Relaxed structures from a DFT study of C on Ge's site at the 30° Shockley partial in Ge (Fd-3m)

They can include metastable forms and reference structures, such as a clean host or a free molecule. Learned potentials proposed many of the starting structures, and made any amorphous part.

The defect in the dipole's cell (CGe575), relaxed in r2SCAN:
576
Lattice="21.4749 -19.7064 0.976 20.3655 19.7064 -0.8394 0 0 16.0607" pbc="T T T"
Ge 12.513 9.435 -0.345
Ge 28.773 10.253 -0.276
Ge 17.227 6.146 -0.164
Ge 26.499 6.952 -0.193
Ge 26.476 9.404 -0.197
Ge 14.855 10.239 -0.217
Ge 14.879 12.709 -0.193
Ge 21.948 2.858 -0.057
Ge 17.282 3.687 -0.096
Ge 24.251 3.682 -0.087
Ge 24.192 6.135 -0.139
Ge 19.55 6.958 -0.135
Ge 19.528 9.416 -0.149
Ge 21.849 10.231 -0.145
Ge 21.854 12.69 -0.113
Ge 17.22 13.518 -0.124
Ge 24.17 13.508 -0.14
Ge 24.204 15.967 -0.073
Ge 17.277 15.979 -0.044
Ge 19.618 16.808 -0.019
Ge 19.749 -0.417 0.086
Ge 15.202 0.407 0.072
Ge 22.048 0.403 0.06
Ge 26.893 -2.854 0.245
Ge 12.936 -0.428 0.153
Ge 12.971 -2.9 0.287
Ge 31.643 -3.461 0.362
Ge 10.748 -6.303 0.462
Ge 31.655 -6.001 0.476
Ge 10.741 -3.896 0.461
Ge 8.411 -7.023 0.587
Ge 6.141 -2.897 0.705
Ge 34.03 -2.81 0.878
Ge 6.199 -0.41 0.881
Ge 3.942 0.428 0.981
Ge 41.282 -0.425 1.114
Ge 38.995 0.418 1.178
Ge 4.231 2.888 1.206
Ge 6.601 3.691 1.282
Ge 34.281 -0.375 1.371
Ge 6.649 6.161 1.366
Ge 34.565 3.77 1.506
Ge 34.587 6.208 1.546
Ge 8.997 6.951 1.574
Ge 11.341 10.303 1.621
Ge 32.262 3.006 1.73
Ge 13.712 6.142 1.743
Ge 29.959 7.012 1.681
Ge 29.943 9.45 1.701
Ge 9.599 -0.652 1.798
Ge 11.436 2.813 1.753
Ge 27.741 3.636 1.814
Ge 13.756 3.675 1.831
Ge 27.686 6.109 1.78
Ge 16.043 6.961 1.827
Ge 16.03 9.425 1.806
Ge 25.319 10.219 1.82
Ge 25.316 12.671 1.848
Ge 30.12 -0.393 1.886
Ge 18.463 2.863 1.936
Ge 25.432 2.856 1.913
Ge 20.777 3.679 1.94
Ge 20.717 6.135 1.882
Ge 23.031 6.951 1.871
Ge 23.005 9.406 1.859
Ge 18.36 10.237 1.855
Ge 18.374 12.699 1.888
Ge 20.702 13.516 1.905
Ge 23.293 -0.418 2.034
Ge 25.611 0.406 1.971
Ge 20.75 15.976 1.981
Ge 23.074 16.803 1.961
Ge 16.29 -0.418 2.134
Ge 11.75 0.385 2.135
Ge 18.591 0.408 2.09
Ge 18.76 -16.817 2.201
Ge 21.084 -15.987 2.177
Ge 21.137 -13.527 2.25
Ge 21.074 -3.688 2.204
Ge 16.422 -2.875 2.225
Ge 23.388 -2.87 2.204
Ge 16.528 -12.686 2.311
Ge 23.464 -12.707 2.264
Ge 16.528 -10.236 2.335
Ge 23.483 -10.244 2.294
Ge 18.839 -9.418 2.293
Ge 25.813 -9.427 2.34
Ge 18.817 -6.963 2.278
Ge 25.804 -6.962 2.316
Ge 14.174 -6.166 2.348
Ge 21.131 -6.144 2.264
Ge 14.13 -3.711 2.292
Ge 28.097 -3.667 2.295
Ge 32.248 0.644 2.346
Ge 28.132 -6.133 2.39
Ge 9.582 -3.01 2.436
Ge 30.419 -2.802 2.359
Ge 30.494 -10.264 2.5
Ge 11.897 -9.463 2.46
Ge 11.883 -7.024 2.482
Ge 32.832 -6.904 2.536
Ge 7.256 -6.22 2.616
Ge 7.277 -3.78 2.659
Ge 35.189 -6.154 2.777
Ge 7.574 0.376 2.805
Ge 35.232 -3.688 2.864
Ge 37.603 -2.893 2.948
Ge 2.822 -0.428 2.982
Ge 0.535 0.415 3.046
Ge 37.894 -0.437 3.187
Ge 35.642 0.405 3.297
Ge 7.799 2.826 3.272
Ge 35.698 2.889 3.462
Ge 10.175 6.088 3.619
Ge 33.432 7.011 3.573
Ge 10.171 3.589 3.684
Ge 31.104 3.885 3.704
Ge 31.096 6.29 3.699
Ge 12.508 6.952 3.717
Ge 12.51 9.442 3.665
Ge 28.792 10.231 3.74
Ge 28.879 2.88 3.85
Ge 26.523 6.934 3.806
Ge 26.489 9.394 3.808
Ge 14.851 10.247 3.799
Ge 14.869 12.719 3.827
Ge 28.921 0.414 3.916
Ge 14.952 2.859 3.885
Ge 17.277 3.68 3.923
Ge 24.267 3.675 3.923
Ge 17.221 6.14 3.853
Ge 24.209 6.13 3.871
Ge 19.545 6.954 3.882
Ge 19.527 9.415 3.866
Ge 21.849 10.231 3.871
Ge 21.86 12.691 3.901
Ge 17.211 13.521 3.899
Ge 24.18 13.507 3.874
Ge 24.224 15.969 3.939
Ge 22.121 0.404 4.046
Ge 21.962 2.857 3.953
Ge 17.261 15.982 3.984
Ge 19.601 16.807 4.005
Ge 19.814 -0.413 4.079
Ge 26.656 -0.415 4.053
Ge 15.08 0.405 4.124
Ge 22.215 -16.819 4.177
Ge 17.634 -15.979 4.235
Ge 24.556 -15.988 4.198
Ge 17.598 -3.694 4.231
Ge 24.567 -3.695 4.235
Ge 19.902 -2.869 4.2
Ge 12.771 -0.454 4.234
Ge 17.672 -13.522 4.299
Ge 24.618 -13.526 4.276
Ge 19.987 -12.702 4.268
Ge 26.958 -12.713 4.34
Ge 19.995 -10.243 4.297
Ge 22.315 -9.426 4.299
Ge 15.348 -6.971 4.343
Ge 22.296 -6.967 4.282
Ge 24.618 -6.153 4.307
Ge 17.654 -6.148 4.287
Ge 12.972 -2.903 4.31
Ge 26.882 -2.862 4.264
Ge 13.071 -10.265 4.436
Ge 26.986 -10.242 4.362
Ge 15.369 -9.421 4.352
Ge 29.334 -6.942 4.426
Ge 31.688 -3.594 4.444
Ge 29.325 -9.426 4.481
Ge 10.701 -6.176 4.487
Ge 31.672 -6.085 4.522
Ge 10.684 -3.712 4.493
Ge 8.408 -7.026 4.606
Ge 6.183 -2.927 4.712
Ge 6.392 -0.458 4.828
Ge 34.073 -2.853 4.874
Ge 4.086 0.406 4.948
Ge 32.304 0.633 4.913
Ge 41.217 -0.427 5.184
Ge 4.25 2.876 5.21
Ge 34.438 -0.422 5.268
Ge 38.93 0.414 5.265
Ge 6.613 3.679 5.278
Ge 6.655 6.15 5.372
Ge 34.582 3.774 5.49
Ge 32.289 2.979 5.612
Ge 34.592 6.21 5.556
Ge 9.001 6.943 5.586
Ge 11.343 10.278 5.649
Ge 29.948 9.444 5.745
Ge 11.403 2.797 5.782
Ge 13.697 6.138 5.764
Ge 27.67 6.141 5.825
Ge 16.034 6.954 5.842
Ge 29.961 7.004 5.75
Ge 16.025 9.42 5.818
Ge 25.324 10.201 5.833
Ge 30.255 -0.374 5.894
Ge 18.474 2.862 5.949
Ge 25.421 2.862 5.945
Ge 13.736 3.662 5.851
Ge 27.714 3.688 5.863
Ge 20.724 6.133 5.894
Ge 23.039 6.946 5.881
Ge 23.007 9.401 5.872
Ge 18.358 10.233 5.869
Ge 18.376 12.695 5.9
Ge 25.313 12.657 5.866
Ge 20.704 13.515 5.917
Ge 20.787 3.676 5.952
Ge 20.756 15.975 5.99
Ge 23.083 16.805 5.967
Ge 16.34 -0.419 6.099
Ge 23.239 -0.421 6.098
Ge 18.638 0.409 6.072
Ge 25.529 0.408 6.066
Ge 18.748 -16.818 6.228
Ge 21.074 -15.986 6.202
Ge 21.07 -3.692 6.222
Ge 16.43 -2.876 6.23
Ge 23.382 -2.875 6.222
Ge 21.131 -13.527 6.271
Ge 16.531 -12.685 6.321
Ge 23.458 -12.703 6.284
Ge 16.527 -10.235 6.35
Ge 23.48 -10.242 6.311
Ge 18.838 -9.419 6.31
Ge 18.813 -6.964 6.298
Ge 25.805 -6.961 6.33
Ge 21.126 -6.148 6.283
Ge 14.138 -3.714 6.313
Ge 28.1 -3.663 6.312
Ge 11.574 0.359 6.256
Ge 11.899 -9.467 6.448
Ge 25.812 -9.426 6.358
Ge 11.889 -7.029 6.446
Ge 14.181 -6.168 6.356
Ge 28.137 -6.133 6.402
Ge 30.433 -2.804 6.367
Ge 30.492 -10.276 6.519
Ge 32.835 -6.945 6.579
Ge 7.249 -6.228 6.637
Ge 9.549 -3.001 6.584
Ge 7.254 -3.79 6.707
Ge 35.179 -6.156 6.806
Ge 35.218 -3.685 6.904
Ge 2.885 -0.425 6.946
Ge 7.389 0.413 6.929
Ge 37.578 -2.885 6.978
Ge 0.593 0.414 7.027
Ge 9.528 -0.647 7.257
Ge 37.716 -0.416 7.257
Ge 7.763 2.848 7.306
Ge 35.407 0.446 7.385
Ge 35.644 2.911 7.488
Ge 10.166 6.091 7.642
Ge 33.433 7.005 7.589
Ge 10.153 3.596 7.707
Ge 31.164 3.671 7.719
Ge 31.146 6.141 7.711
Ge 12.502 6.954 7.743
Ge 12.508 9.442 7.696
Ge 26.51 6.934 7.849
Ge 26.482 9.391 7.837
Ge 14.852 10.24 7.815
Ge 28.776 10.245 7.756
Ge 14.875 12.71 7.84
Ge 14.967 2.858 7.893
Ge 28.872 2.875 7.874
Ge 17.285 3.687 7.933
Ge 17.228 6.146 7.865
Ge 24.198 6.131 7.895
Ge 19.552 6.956 7.893
Ge 19.528 9.415 7.88
Ge 21.85 10.229 7.884
Ge 21.854 12.689 7.916
Ge 17.216 13.519 7.909
Ge 24.171 13.505 7.886
Ge 29.064 0.431 7.958
Ge 21.955 2.855 7.977
Ge 24.259 3.677 7.95
Ge 17.273 15.981 7.991
Ge 24.205 15.965 7.956
Ge 19.613 16.808 8.014
Ge 19.771 -0.416 8.12
Ge 26.764 -0.419 8.052
Ge 15.205 0.408 8.099
Ge 22.08 0.401 8.1
Ge 22.228 -16.819 8.188
Ge 24.568 -15.991 8.204
Ge 17.589 -3.692 8.248
Ge 24.567 -3.693 8.249
Ge 19.893 -2.872 8.217
Ge 12.938 -0.428 8.182
Ge 17.605 -15.987 8.257
Ge 17.657 -13.527 8.318
Ge 24.623 -13.529 8.285
Ge 19.977 -12.706 8.287
Ge 19.993 -10.247 8.314
Ge 22.313 -9.427 8.316
Ge 22.297 -6.968 8.297
Ge 24.62 -6.152 8.321
Ge 17.642 -6.149 8.305
Ge 12.971 -2.901 8.317
Ge 26.889 -2.87 8.284
Ge 26.964 -12.723 8.35
Ge 26.986 -10.25 8.376
Ge 15.362 -9.431 8.37
Ge 15.336 -6.979 8.362
Ge 29.324 -6.946 8.445
Ge 13.051 -10.252 8.453
Ge 29.322 -9.43 8.497
Ge 10.749 -6.305 8.493
Ge 31.658 -6.086 8.542
Ge 10.742 -3.897 8.491
Ge 31.664 -3.595 8.459
Ge 8.412 -7.028 8.618
Ge 6.141 -2.897 8.734
Ge 34.028 -2.833 8.909
Ge 6.201 -0.41 8.911
Ge 3.944 0.428 9.012
Ge 41.259 -0.425 9.162
Ge 38.962 0.414 9.237
Ge 4.231 2.887 9.237
Ge 6.601 3.69 9.314
Ge 34.211 -0.389 9.413
Ge 6.647 6.159 9.399
Ge 34.548 3.754 9.544
Ge 34.577 6.195 9.579
Ge 8.996 6.948 9.609
Ge 29.964 6.995 9.713
Ge 29.946 9.438 9.732
Ge 11.338 10.301 9.676
Ge 9.601 -0.653 9.825
Ge 11.436 2.813 9.782
Ge 32.25 2.962 9.797
Ge 13.712 6.143 9.774
Ge 16.03 9.425 9.836
Ge 25.318 10.22 9.848
Ge 27.739 3.646 9.918
Ge 13.756 3.675 9.86
Ge 20.717 6.135 9.912
Ge 27.684 6.115 9.851
Ge 16.043 6.961 9.856
Ge 23.031 6.95 9.901
Ge 23.006 9.405 9.888
Ge 18.361 10.236 9.884
Ge 18.375 12.698 9.917
Ge 25.316 12.671 9.875
Ge 20.702 13.515 9.934
Ge 18.464 2.862 9.966
Ge 25.433 2.858 9.962
Ge 20.778 3.678 9.97
Ge 20.751 15.974 10.01
Ge 23.074 16.802 9.989
Ge 23.298 -0.418 10.107
Ge 30.057 -0.414 10.1
Ge 18.594 0.408 10.118
Ge 25.616 0.409 10.074
Ge 18.752 -16.82 10.236
Ge 21.078 -15.99 10.21
Ge 21.068 -3.69 10.234
Ge 23.381 -2.874 10.234
Ge 16.292 -0.418 10.161
Ge 11.751 0.385 10.163
Ge 21.133 -13.531 10.283
Ge 16.52 -12.695 10.344
Ge 23.46 -12.711 10.296
Ge 23.478 -10.249 10.326
Ge 18.835 -9.423 10.325
Ge 18.814 -6.967 10.31
Ge 25.794 -6.971 10.347
Ge 21.128 -6.147 10.296
Ge 14.13 -3.712 10.322
Ge 28.078 -3.684 10.338
Ge 16.423 -2.876 10.254
Ge 16.523 -10.243 10.367
Ge 25.808 -9.434 10.372
Ge 14.174 -6.167 10.379
Ge 28.12 -6.146 10.423
Ge 30.402 -2.832 10.388
Ge 30.492 -10.268 10.538
Ge 11.897 -9.466 10.492
Ge 11.883 -7.026 10.513
Ge 9.582 -3.01 10.465
Ge 32.189 0.606 10.486
Ge 32.826 -6.906 10.611
Ge 7.256 -6.22 10.644
Ge 7.277 -3.78 10.687
Ge 35.187 -6.158 10.814
Ge 7.577 0.375 10.834
Ge 35.231 -3.694 10.899
Ge 37.597 -2.893 10.984
Ge 2.825 -0.429 11.011
Ge 0.539 0.415 11.076
Ge 37.822 -0.432 11.246
Ge 7.801 2.825 11.303
Ge 35.538 0.392 11.369
Ge 35.683 2.873 11.496
Ge 33.427 7.003 11.607
Ge 10.173 3.588 11.715
Ge 10.176 6.086 11.652
Ge 31.094 6.279 11.738
Ge 12.513 9.436 11.705
Ge 31.098 3.87 11.761
Ge 12.51 6.948 11.753
Ge 26.511 6.959 11.849
Ge 26.482 9.411 11.844
Ge 14.852 10.245 11.831
Ge 28.791 10.234 11.766
Ge 28.903 2.812 11.94
Ge 14.952 2.857 11.913
Ge 17.22 6.14 11.882
Ge 24.204 6.134 11.906
Ge 19.544 6.955 11.91
Ge 19.527 9.414 11.894
Ge 21.848 10.232 11.899
Ge 14.873 12.718 11.86
Ge 21.861 12.691 11.929
Ge 17.214 13.518 11.928
Ge 24.18 13.509 11.901
Ge 21.956 2.86 11.989
Ge 17.276 3.68 11.952
Ge 24.26 3.679 11.962
Ge 17.264 15.979 12.013
Ge 24.225 15.97 11.967
Ge 19.602 16.806 12.034
Ge 19.801 -0.415 12.114
Ge 22.101 0.406 12.091
Ge 22.216 -16.818 12.208
Ge 24.557 -15.986 12.229
Ge 19.898 -2.871 12.231
Ge 26.701 -0.422 12.16
Ge 15.078 0.404 12.15
Ge 17.623 -15.988 12.27
Ge 17.663 -13.531 12.332
Ge 24.619 -13.523 12.307
Ge 19.98 -12.707 12.301
Ge 19.991 -10.248 12.329
Ge 22.312 -9.428 12.33
Ge 22.292 -6.971 12.315
Ge 17.651 -6.151 12.318
Ge 24.614 -6.155 12.339
Ge 17.595 -3.696 12.262
Ge 24.546 -3.701 12.264
Ge 12.972 -2.902 12.339
Ge 26.854 -2.868 12.299
Ge 12.769 -0.454 12.262
Ge 29.035 0.305 12.251
Ge 26.959 -12.709 12.372
Ge 26.987 -10.237 12.395
Ge 15.366 -9.426 12.384
Ge 15.346 -6.975 12.374
Ge 13.068 -10.27 12.469
Ge 29.325 -9.42 12.516
Ge 29.331 -6.934 12.46
Ge 10.701 -6.174 12.517
Ge 10.684 -3.71 12.523
Ge 31.66 -3.514 12.492
Ge 8.408 -7.024 12.633
Ge 31.646 -6.033 12.584
Ge 6.184 -2.926 12.74
Ge 34.065 -2.861 12.908
Ge 6.397 -0.459 12.856
Ge 4.094 0.406 12.975
Ge 41.218 -0.428 13.207
Ge 32.021 0.52 13.153
Ge 4.253 2.877 13.239
Ge 38.931 0.415 13.287
Ge 6.615 3.681 13.308
Ge 34.286 -0.428 13.354
Ge 6.658 6.153 13.402
Ge 34.547 3.721 13.522
Ge 34.567 6.173 13.587
Ge 9.003 6.945 13.617
Ge 32.236 2.926 13.681
Ge 11.343 10.289 13.68
Ge 11.404 2.795 13.813
Ge 13.701 6.131 13.794
Ge 29.953 7.019 13.776
Ge 16.028 9.419 13.849
Ge 29.943 9.455 13.772
C 30.214 -0.341 13.889
Ge 13.738 3.657 13.881
Ge 27.713 3.701 13.889
Ge 20.719 6.136 13.924
Ge 27.664 6.154 13.854
Ge 16.035 6.952 13.873
Ge 23.032 6.951 13.911
Ge 23.004 9.405 13.902
Ge 18.36 10.231 13.899
Ge 25.317 10.216 13.865
Ge 18.38 12.693 13.929
Ge 25.31 12.668 13.898
Ge 20.707 13.514 13.946
Ge 18.467 2.863 13.979
Ge 25.421 2.861 13.978
Ge 20.778 3.68 13.983
Ge 20.759 15.974 14.018
Ge 23.085 16.805 13.996
Ge 16.329 -0.42 14.128
Ge 23.221 -0.423 14.137
Ge 18.62 0.409 14.101
Ge 25.509 0.405 14.115
Ge 21.078 -15.982 14.231
Ge 18.752 -16.817 14.258
Ge 21.136 -13.52 14.3
Ge 23.465 -12.691 14.314
Ge 23.492 -10.225 14.342
Ge 18.83 -9.428 14.341
Ge 18.807 -6.971 14.329
Ge 21.121 -6.152 14.315
Ge 14.136 -3.714 14.343
Ge 21.063 -3.695 14.254
Ge 28.13 -3.567 14.325
Ge 16.428 -2.876 14.261
Ge 23.373 -2.876 14.255
Ge 30.384 -2.419 14.281
Ge 11.575 0.358 14.287
Ge 16.511 -12.707 14.352
Ge 16.517 -10.251 14.381
Ge 25.828 -9.396 14.388
Ge 25.832 -6.919 14.362
Ge 14.18 -6.168 14.386
Ge 28.174 -6.065 14.431
Ge 11.897 -9.465 14.478
Ge 11.887 -7.028 14.476
Ge 30.495 -10.272 14.55
Ge 32.832 -6.926 14.609
Ge 9.549 -2.999 14.615
Ge 7.249 -6.225 14.665
Ge 7.254 -3.788 14.736
Ge 35.182 -6.152 14.836
Ge 35.219 -3.682 14.94
Ge 37.581 -2.887 15.004
Ge 2.894 -0.426 14.969
Ge 0.607 0.416 15.044
Ge 7.389 0.413 14.96
Ge 9.528 -0.646 15.29
Ge 37.724 -0.418 15.27
Ge 7.763 2.848 15.336
Ge 35.417 0.446 15.397
Ge 35.652 2.908 15.516
Ge 33.434 7.01 15.617
Ge 29.241 0.344 15.66
Ge 10.154 3.594 15.737
Ge 31.156 3.726 15.745
Ge 10.167 6.09 15.671
Ge 31.139 6.18 15.74
Ge 28.91 2.818 15.833
Ge 12.505 6.948 15.769
Ge 14.966 2.856 15.925
Ge 26.855 -0.409 16.022
Ge 22.234 -16.817 16.215
Ge 24.573 -15.986 16.232
Ge 19.89 -2.872 16.249
Ge 17.609 -15.984 16.285
Ge 17.659 -13.526 16.346
Ge 24.629 -13.523 16.314
Ge 19.978 -12.703 16.315
Ge 19.995 -10.244 16.343
Ge 22.316 -9.422 16.345
Ge 22.303 -6.963 16.326
Ge 17.64 -6.149 16.335
Ge 17.587 -3.693 16.279
Ge 24.572 -3.684 16.279
Ge 26.969 -12.713 16.379
Ge 26.994 -10.236 16.405
Ge 15.362 -9.429 16.399
Ge 15.335 -6.978 16.391
Ge 24.627 -6.142 16.352
Ge 13.053 -10.248 16.481
Ge 29.33 -9.409 16.522
Ge 29.34 -6.915 16.468
